Relaxed point defects in Hf4ScC5 (I4/m)

Each is one defect in a periodic cell, named by the atoms that it adds and removes. Nearby atoms may have rearranged, and its site needn't be the most stable one. Unless it was free, the lattice is the bulk crystal's, which may come from another functional.

O in place of one C atom (C39Hf32OSc8), relaxed in r2SCAN:
80
Lattice="-7.3451 7.3451 0 7.3451 0 9.2778 14.6903 14.6903 18.5557" pbc="T T T"
C -1.438 4.414 2.321
Hf -5.092 8.102 2.321
Hf 1.481 2.936 4.637
C 0.756 5.116 4.64
C -2.228 6.594 4.64
Sc 0.003 7.347 4.644
Hf -2.927 8.826 4.643
C 4.427 1.442 6.96
Sc 3.676 3.674 6.959
Hf 0.74 5.155 6.961
C 2.925 5.906 6.96
C 0.003 7.347 6.967
Hf 2.195 8.084 6.961
Hf -0.734 9.539 6.961
C -1.437 11.771 6.959
C 6.604 2.221 9.299
C 3.676 3.674 9.28
Hf 5.87 4.417 9.276
Hf 2.938 5.869 9.282
C 5.117 6.594 9.279
C 2.222 8.092 9.299
Hf 4.418 8.826 9.276
Hf 1.481 10.281 9.282
C 0.756 12.461 9.279
C 8.784 2.908 11.598
Hf 8.093 5.162 11.598
Hf 5.163 6.602 11.598
C 7.349 7.347 11.598
C 4.416 8.788 11.598
Hf 6.604 9.532 11.598
Sc 3.676 11.02 11.598
C 5.913 11.786 11.598
C 2.937 13.251 11.598
Hf 2.188 15.437 11.598
Hf 10.278 5.868 13.921
C 9.579 8.1 13.918
C 6.596 9.578 13.918
Hf 8.827 10.277 13.921
C 3.676 11.019 13.917
Hf 5.871 11.758 13.915
C 8.093 12.473 13.898
C 5.129 13.947 13.898
Hf 4.414 16.17 13.915
Hf 12.501 6.61 16.236
C 11.772 8.787 16.237
C 8.789 10.269 16.238
Sc 11.021 11.019 16.237
Hf 8.085 12.5 16.236
C 10.27 13.251 16.237
C 7.348 14.692 16.23
Hf 9.54 15.429 16.236
Hf 6.611 16.884 16.236
C 5.908 19.116 16.238
C 13.941 9.578 18.557
C 11.021 11.019 18.558
Hf 13.216 11.758 18.56
Hf 10.278 13.213 18.554
C 12.474 13.947 18.577
Sc 7.348 14.692 18.553
Sc 14.693 14.692 18.564
C 9.579 15.445 18.557
Hf 11.759 16.17 18.56
Hf 8.827 17.622 18.554
C 8.093 19.818 18.577
C 16.135 10.28 20.876
Hf 15.449 12.441 20.876
Hf 12.442 13.936 20.876
O 14.695 14.692 20.877
C 11.787 16.127 20.876
Hf 13.938 16.942 20.876
Sc 11.021 18.364 20.876
C 10.255 20.602 20.876
Hf 17.628 13.214 23.193
Sc 14.693 14.692 23.189
C 16.912 15.437 23.176
C 13.949 16.911 23.176
C 11.021 18.364 23.195
Hf 13.215 19.107 23.198
Hf 19.847 13.955 25.517
C 16.134 17.614 25.514
